Relaxed structures from a DFT study of Cl on Se's site in free-standing monolayer WSe2 (2H) under 4% biaxial tension

They can include metastable forms and reference structures, such as a clean host or a free molecule. Learned potentials proposed many of the starting structures, and made any amorphous part.

A slab (ClSe71W36, charge -2, net moment 3 μB), relaxed in r2SCAN+rVV10:
108
Lattice="20.5869 0 0 -10.2934 17.8287 0 0 0 19" pbc="T T F"
Se -8.507 16.787 7.798
Se 8.508 16.787 7.798
Se 3.411 2.007 7.908
Se 6.856 1.985 7.897
Se 10.294 1.982 7.893
Se 13.732 1.985 7.897
Se 17.177 2.007 7.908
Se -1.722 4.944 7.901
Se 1.723 4.944 7.901
Se 5.148 4.948 7.896
Se 8.578 4.947 7.89
Se 12.01 4.947 7.89
Se 15.44 4.948 7.896
Se -3.431 7.923 7.88
Se 0.001 7.919 7.884
Se 3.432 7.923 7.881
Se 6.862 7.916 7.881
Se 10.294 7.915 7.879
Se 13.726 7.916 7.881
Se -5.14 10.889 7.872
Se -1.713 10.896 7.876
Se 1.714 10.896 7.876
Se 5.141 10.889 7.872
Se 8.575 10.884 7.866
Se 12.013 10.884 7.865
Se -6.84 13.844 7.855
Se 6.841 13.845 7.855
Se -3.424 13.867 7.874
Se 0.001 13.87 7.88
Se 3.425 13.868 7.875
Se 10.294 13.852 7.852
Se -5.139 16.845 7.884
Se -1.713 16.842 7.887
Se 1.714 16.842 7.887
Se 5.14 16.845 7.884
Se 0 1.939 7.982
W 10.294 17.632 9.352
W 6.866 -0.001 9.504
W 10.294 -0.001 9.505
W 13.722 -0.001 9.505
W 17.164 -0.002 9.492
W -1.723 3.004 9.543
W 1.723 3.004 9.543
W 5.143 2.973 9.52
W 8.578 2.97 9.508
W 12.01 2.97 9.509
W 15.445 2.973 9.52
W 0 5.944 9.508
W 6.864 5.942 9.505
W 10.294 5.941 9.502
W 13.723 5.942 9.505
W -3.437 5.955 9.509
W 3.437 5.955 9.509
W -5.147 8.915 9.493
W -1.716 8.918 9.494
W 1.717 8.918 9.494
W 5.148 8.915 9.493
W 8.578 8.912 9.49
W 12.009 8.912 9.49
W -6.859 11.879 9.482
W -3.429 11.886 9.489
W 0.001 11.888 9.492
W 3.43 11.886 9.49
W 6.86 11.879 9.482
W 10.294 11.876 9.474
W -8.555 14.842 9.456
W -5.145 14.85 9.486
W 5.146 14.85 9.486
W 8.556 14.842 9.456
W -1.714 14.857 9.497
W 1.715 14.857 9.497
W -6.87 17.827 9.492
Se 3.426 1.97 11.13
Se 6.864 1.977 11.125
Se 10.294 1.979 11.123
Se 13.724 1.977 11.125
Se 17.162 1.97 11.13
Se -1.731 4.995 11.133
Se 1.731 4.995 11.133
Se 5.151 4.96 11.127
Se 8.58 4.954 11.121
Se 12.008 4.954 11.121
Se 15.436 4.96 11.126
Se -3.435 7.94 11.114
Se 0 7.934 11.112
Se 3.435 7.94 11.114
Se 6.865 7.929 11.111
Se 10.294 7.927 11.109
Se 13.723 7.929 11.111
Se -5.147 10.897 11.104
Se -1.716 10.899 11.107
Se 1.716 10.899 11.107
Se 5.148 10.897 11.104
Se 8.581 10.897 11.098
Se 12.007 10.897 11.098
Se -6.864 13.86 11.095
Se -3.433 13.865 11.107
Se 0 13.865 11.111
Se 3.434 13.865 11.107
Se 6.865 13.86 11.095
Se 10.294 13.867 11.068
Se -8.596 16.826 11.074
Se -5.154 16.831 11.105
Se -1.715 16.833 11.119
Se 1.716 16.833 11.119
Se 5.155 16.831 11.105
Se 8.597 16.827 11.074
Cl 0 2.247 11.202

A slab (ClSe71W36, charge -2, net moment 1 μB), relaxed in r2SCAN+rVV10:
108
Lattice="20.5869 0 0 -10.2934 17.8287 0 0 0 19" pbc="T T F"
Se -8.51 16.792 7.805
Se 8.505 16.787 7.799
Se 3.416 2.009 7.908
Se 6.858 1.986 7.901
Se 10.295 1.982 7.897
Se 13.733 1.986 7.9
Se 17.179 2.007 7.911
Se -1.72 4.942 7.906
Se 1.725 4.945 7.904
Se 5.15 4.95 7.9
Se 8.58 4.949 7.893
Se 12.012 4.948 7.894
Se 15.442 4.948 7.901
Se -3.43 7.922 7.886
Se 0.001 7.918 7.889
Se 3.433 7.923 7.884
Se 6.864 7.917 7.884
Se 10.296 7.916 7.883
Se 13.727 7.916 7.885
Se -5.14 10.889 7.876
Se -1.713 10.895 7.88
Se 1.714 10.895 7.88
Se 5.142 10.888 7.875
Se 8.576 10.884 7.868
Se 12.015 10.884 7.869
Se -6.841 13.847 7.859
Se 6.841 13.844 7.857
Se -3.424 13.868 7.879
Se 0 13.87 7.883
Se 3.425 13.867 7.877
Se 10.295 13.852 7.854
Se -5.139 16.847 7.888
Se -1.713 16.843 7.89
Se 1.713 16.842 7.89
Se 5.138 16.845 7.886
Se 0.005 1.944 7.979
W 10.283 17.641 9.352
W 3.427 0.006 9.496
W 6.866 0 9.508
W 10.294 -0.001 9.509
W 13.722 -0.001 9.507
W -1.717 2.999 9.545
W 1.731 3.004 9.545
W 5.145 2.975 9.523
W 8.579 2.972 9.512
W 12.012 2.971 9.512
W 15.447 2.973 9.523
W 0.003 5.942 9.512
W 6.867 5.943 9.508
W 10.295 5.942 9.506
W 13.725 5.943 9.509
W -3.435 5.953 9.513
W 3.439 5.955 9.512
W -5.146 8.915 9.498
W -1.715 8.918 9.499
W 1.718 8.918 9.498
W 5.149 8.915 9.496
W 8.58 8.913 9.494
W 12.011 8.912 9.494
W -6.858 11.88 9.486
W -3.429 11.886 9.494
W 0 11.887 9.496
W 3.431 11.886 9.493
W 6.86 11.879 9.484
W 10.295 11.877 9.476
W -8.557 14.844 9.458
W 5.146 14.85 9.488
W 8.557 14.842 9.458
W -5.146 14.851 9.49
W -1.714 14.858 9.5
W 1.715 14.857 9.5
W 6.87 17.826 9.493
Se 3.43 1.973 11.136
Se 6.866 1.978 11.129
Se 10.295 1.979 11.126
Se 13.725 1.977 11.129
Se 17.165 1.967 11.131
Se -1.728 4.99 11.136
Se 1.734 4.994 11.136
Se 5.153 4.961 11.13
Se 8.582 4.955 11.125
Se 12.009 4.954 11.124
Se 15.438 4.958 11.131
Se -3.433 7.939 11.118
Se 0.002 7.933 11.116
Se 3.437 7.94 11.118
Se 6.866 7.93 11.115
Se 10.295 7.928 11.113
Se 13.724 7.93 11.116
Se -5.147 10.898 11.108
Se -1.715 10.9 11.111
Se 1.717 10.899 11.111
Se 5.149 10.898 11.107
Se 8.582 10.898 11.1
Se 12.008 10.898 11.101
Se -6.866 13.862 11.098
Se -3.434 13.866 11.11
Se 0.001 13.866 11.114
Se 3.435 13.865 11.109
Se 6.865 13.86 11.097
Se 10.294 13.868 11.071
Se -8.601 16.834 11.072
Se -5.154 16.833 11.109
Se -1.715 16.834 11.122
Se 1.716 16.833 11.122
Se 5.154 16.831 11.107
Se 8.594 16.825 11.075
Cl 0.009 2.243 11.201

A slab (ClSe71W36, charge -2, net moment 3 μB), relaxed in r2SCAN+rVV10:
108
Lattice="20.5869 0 0 -10.2934 17.8287 0 0 0 19" pbc="T T F"
Se 3.512 1.946 7.798
Se 1.725 5.041 7.799
Se 6.894 1.974 7.857
Se 10.303 1.98 7.874
Se 13.726 1.983 7.882
Se 17.16 1.992 7.901
Se -1.728 4.923 7.908
Se 5.161 4.961 7.854
Se 8.591 4.956 7.867
Se 12.016 4.957 7.882
Se 15.444 4.956 7.897
Se -3.43 7.917 7.898
Se -0.009 7.928 7.885
Se 6.871 7.934 7.867
Se 10.301 7.929 7.881
Se 13.73 7.927 7.891
Se 3.44 7.956 7.857
Se -5.147 10.896 7.894
Se -1.719 10.896 7.888
Se 1.712 10.902 7.876
Se 5.15 10.905 7.874
Se 8.585 10.901 7.882
Se 12.014 10.899 7.891
Se -6.869 13.872 7.897
Se -3.433 13.864 7.888
Se -0.002 13.866 7.881
Se 3.43 13.869 7.877
Se 6.864 13.868 7.881
Se 10.298 13.869 7.897
Se -8.611 16.844 7.908
Se -5.148 16.829 7.885
Se -1.712 16.833 7.876
Se 1.717 16.837 7.877
Se 5.151 16.841 7.885
Se 8.589 16.838 7.901
Se 0.037 2.003 7.981
W 1.887 3.071 9.351
W 3.429 0.009 9.492
W 6.87 0.003 9.487
W 10.295 0 9.491
W 13.721 0 9.495
W 17.155 0 9.509
W 5.172 2.961 9.457
W 8.586 2.973 9.484
W 12.009 2.973 9.495
W 15.427 2.971 9.51
W 18.839 2.962 9.543
W -3.43 5.94 9.52
W 0.006 5.938 9.492
W 6.872 5.949 9.476
W 10.296 5.945 9.492
W 13.725 5.946 9.506
W 3.434 5.971 9.457
W -5.145 8.915 9.51
W -1.716 8.918 9.506
W 1.722 8.921 9.488
W 5.152 8.922 9.484
W 8.58 8.917 9.492
W 12.011 8.916 9.503
W -6.861 11.888 9.509
W -3.43 11.887 9.507
W 0 11.888 9.498
W 3.431 11.888 9.491
W 6.863 11.886 9.494
W 10.295 11.886 9.506
W 8.571 14.847 9.509
W -8.581 14.861 9.52
W -5.144 14.856 9.505
W -1.715 14.858 9.498
W 1.715 14.857 9.493
W 5.145 14.855 9.495
W 10.269 17.807 9.543
Se 3.432 2.004 11.074
Se 6.868 1.987 11.096
Se 10.292 1.982 11.105
Se 13.71 1.977 11.115
Se 17.112 1.974 11.134
Se 1.735 4.943 11.074
Se -1.702 4.953 11.13
Se 5.147 4.953 11.069
Se 8.576 4.954 11.1
Se 12.004 4.952 11.113
Se 15.433 4.953 11.128
Se -3.428 7.928 11.126
Se 0.01 7.922 11.106
Se 3.439 7.926 11.097
Se 6.862 7.922 11.1
Se 10.291 7.923 11.111
Se 13.723 7.926 11.122
Se -5.144 10.898 11.124
Se -1.711 10.899 11.12
Se 1.719 10.895 11.108
Se 5.146 10.894 11.105
Se 8.575 10.892 11.113
Se 12.009 10.895 11.122
Se -6.858 13.869 11.126
Se -3.426 13.871 11.12
Se 0.002 13.869 11.112
Se 3.428 13.866 11.109
Se 6.851 13.857 11.115
Se 10.29 13.861 11.127
Se -5.144 16.849 11.105
Se -1.715 16.842 11.108
Se 1.712 16.838 11.108
Se 5.138 16.834 11.113
Se 8.549 16.805 11.133
Se -8.571 16.851 11.13
Cl -0.23 1.849 11.202

A slab (ClSe71W36, charge +1), relaxed in rev-vdW-DF2:
108
Lattice="20.6193 0 0 -10.3097 17.8569 0 0 0 19" pbc="T T F"
Se 0 1.984 7.865
Se 3.435 2.001 7.858
Se 6.872 1.99 7.864
Se 10.31 1.987 7.864
Se 13.748 1.989 7.864
Se 17.184 2.001 7.858
Se -1.733 4.952 7.857
Se 1.732 4.952 7.858
Se 5.159 4.964 7.868
Se 8.593 4.963 7.865
Se 12.027 4.963 7.865
Se 15.459 4.963 7.869
Se -3.441 7.934 7.865
Se 0 7.927 7.864
Se 3.441 7.933 7.865
Se 6.877 7.937 7.865
Se 10.31 7.936 7.866
Se 13.743 7.937 7.865
Se -5.158 10.911 7.865
Se -1.72 10.909 7.863
Se 1.72 10.909 7.863
Se 5.158 10.911 7.866
Se 8.593 10.91 7.866
Se 12.026 10.91 7.866
Se -6.878 13.886 7.865
Se -3.441 13.89 7.863
Se 0 13.889 7.863
Se 3.44 13.889 7.863
Se 6.879 13.886 7.865
Se 10.31 13.883 7.869
Se -8.607 16.857 7.858
Se -5.164 16.87 7.864
Se -1.721 16.868 7.862
Se 1.72 16.868 7.862
Se 5.164 16.869 7.864
Se 8.606 16.856 7.858
W 3.416 0.012 9.493
W 6.869 0.005 9.498
W 10.309 0.002 9.498
W 13.75 0.005 9.498
W 17.203 0.012 9.492
W 1.726 2.982 9.49
W 5.154 2.98 9.505
W 8.591 2.98 9.501
W 12.029 2.98 9.501
W 15.465 2.979 9.506
W 18.893 2.981 9.49
W -0.001 5.929 9.492
W 3.439 5.95 9.505
W 6.877 5.954 9.504
W 10.31 5.953 9.503
W 13.742 5.955 9.504
W 17.18 5.952 9.505
W -1.721 8.923 9.499
W 1.721 8.923 9.499
W 5.158 8.926 9.502
W 8.593 8.928 9.504
W 12.027 8.928 9.503
W 15.462 8.926 9.502
W -3.438 11.904 9.499
W 0 11.902 9.498
W 3.439 11.904 9.5
W 6.877 11.903 9.502
W 10.31 11.9 9.505
W 13.743 11.903 9.502
W -5.162 14.882 9.499
W -1.721 14.883 9.498
W 1.721 14.882 9.498
W 5.162 14.881 9.499
W 8.595 14.88 9.507
W 12.026 14.88 9.506
W 10.309 17.848 9.491
Cl -0.001 1.984 11.022
Se 3.433 1.989 11.134
Se 6.875 1.985 11.137
Se 10.31 1.985 11.136
Se 13.744 1.984 11.138
Se 17.187 1.988 11.135
Se -1.72 4.956 11.134
Se 1.719 4.956 11.135
Se 5.16 4.964 11.142
Se 8.593 4.961 11.14
Se 12.026 4.961 11.14
Se 15.459 4.964 11.142
Se -3.438 7.938 11.138
Se 0 7.923 11.128
Se 3.438 7.938 11.138
Se 6.875 7.938 11.141
Se 10.31 7.936 11.14
Se 13.745 7.938 11.141
Se -5.155 10.912 11.137
Se -1.718 10.91 11.134
Se 1.718 10.91 11.134
Se 5.156 10.912 11.137
Se 8.591 10.91 11.142
Se 12.028 10.91 11.141
Se -6.872 13.887 11.139
Se -3.439 13.891 11.134
Se 0 13.889 11.132
Se 3.439 13.891 11.134
Se 6.873 13.887 11.139
Se 10.31 13.882 11.143
Se -8.597 16.867 11.135
Se -5.168 16.873 11.128
Se -1.721 16.867 11.133
Se 1.721 16.866 11.133
Se 5.167 16.872 11.128
Se 8.596 16.867 11.136

A slab (ClSe71W36, net moment 1 μB), relaxed in rev-vdW-DF2:
108
Lattice="20.6193 0 0 -10.3097 17.8569 0 0 0 19" pbc="T T F"
Se 0 1.985 7.868
Se 3.44 1.999 7.86
Se 6.874 1.989 7.869
Se 10.31 1.987 7.868
Se 13.746 1.989 7.869
Se 17.18 1.999 7.86
Se -1.733 4.955 7.861
Se 1.733 4.955 7.861
Se 5.161 4.964 7.872
Se 8.593 4.963 7.87
Se 12.026 4.963 7.87
Se 15.459 4.964 7.873
Se -3.441 7.935 7.869
Se 0 7.929 7.867
Se 3.441 7.935 7.869
Se 6.877 7.937 7.87
Se 10.31 7.937 7.871
Se 13.743 7.937 7.87
Se -5.157 10.911 7.869
Se -1.719 10.91 7.866
Se 1.719 10.91 7.866
Se 5.157 10.911 7.869
Se 8.593 10.909 7.87
Se 12.027 10.909 7.87
Se -6.877 13.886 7.869
Se -3.439 13.889 7.866
Se 0 13.888 7.865
Se 3.439 13.889 7.866
Se 6.877 13.886 7.869
Se 10.31 13.882 7.872
Se -8.603 16.855 7.86
Se -5.161 16.868 7.867
Se -1.719 16.867 7.865
Se 1.72 16.867 7.865
Se 5.161 16.868 7.867
Se 8.603 16.855 7.86
W 3.42 0.01 9.492
W 6.871 0.003 9.498
W 10.31 0.001 9.499
W 13.748 0.003 9.499
W 17.199 0.01 9.492
W 1.731 2.983 9.487
W 5.156 2.98 9.506
W 8.592 2.98 9.503
W 12.027 2.979 9.503
W 15.464 2.98 9.506
W 18.889 2.983 9.487
W 0 5.932 9.492
W 3.44 5.952 9.506
W 6.877 5.955 9.506
W 10.31 5.954 9.505
W 13.742 5.955 9.506
W 17.18 5.952 9.507
W -1.72 8.925 9.499
W 1.72 8.925 9.499
W 5.158 8.927 9.503
W 8.593 8.928 9.505
W 12.027 8.928 9.505
W 15.461 8.927 9.503
W -3.437 11.904 9.5
W 0 11.903 9.498
W 3.438 11.904 9.5
W 6.875 11.902 9.503
W 10.31 11.9 9.506
W 13.744 11.902 9.503
W -5.159 14.881 9.499
W -1.72 14.882 9.498
W 1.72 14.882 9.498
W 5.159 14.881 9.499
W 8.594 14.878 9.506
W 12.026 14.878 9.506
W 10.309 17.843 9.487
Cl 0.001 1.984 11.011
Se 3.433 1.987 11.13
Se 6.876 1.984 11.135
Se 10.31 1.984 11.135
Se 13.744 1.984 11.135
Se 17.186 1.987 11.131
Se -1.719 4.955 11.131
Se 1.719 4.956 11.131
Se 5.16 4.964 11.14
Se 8.593 4.961 11.139
Se 12.026 4.961 11.139
Se 15.459 4.964 11.14
Se -3.438 7.939 11.136
Se 0 7.924 11.126
Se 3.438 7.939 11.136
Se 6.875 7.938 11.139
Se 10.31 7.936 11.14
Se 13.745 7.938 11.139
Se -5.154 10.913 11.135
Se -1.718 10.911 11.132
Se 1.718 10.911 11.132
Se 5.154 10.913 11.135
Se 8.591 10.911 11.139
Se 12.029 10.911 11.139
Se -6.872 13.887 11.135
Se -3.438 13.89 11.131
Se 0 13.889 11.13
Se 3.438 13.89 11.131
Se 6.872 13.887 11.135
Se 10.31 13.883 11.139
Se -8.596 16.867 11.13
Se -5.165 16.871 11.125
Se -1.72 16.865 11.131
Se 1.72 16.865 11.131
Se 5.165 16.871 11.125
Se 8.596 16.867 11.13
